Relaxed crystal structures

ScTa4B4C (Immm), relaxed in PBE:
{"group": "Immm", "cell": {"a": 3.313, "b": 22.209, "c": 3.175}, "sites": [["C", "2a", 0, 0, 0], ["Sc", "2d", 0.5, 0, 0.5], ["Ta", "4g", 0, 0.0942, 0], ["Ta", "4h", 0, 0.2088, 0.5], ["B", "4g", 0, 0.372, 0], ["B", "4h", 0, 0.3245, 0.5]]}

CeOs2Ir2B4 (P42), relaxed in PBE:
{"group": "P4_2", "cell": {"a": 7.625, "c": 3.997}, "sites": [["Ce", "2c", 0, 0.5, 0.75], ["Os", "4d", 0.8908, 0.8543, 0.1346], ["Ir", "4d", 0.6091, 0.6591, 0.8578], ["B", "4d", 0.7825, 0.8395, 0.6309], ["B", "4d", 0.7224, 0.6617, 0.3537]]}

CeOs2Ir2B4 (P-4), relaxed in PBE:
{"group": "P-4", "cell": {"a": 7.645, "c": 3.976}, "sites": [["Ce", "1a", 0, 0, 0], ["Ce", "1d", 0.5, 0.5, 0.5], ["Os", "4h", 0.3915, 0.8502, 0.8865], ["Ir", "4h", 0.1082, 0.6567, 0.6104], ["B", "4h", 0.2845, 0.8347, 0.3859], ["B", "4h", 0.2258, 0.657, 0.1082]]}
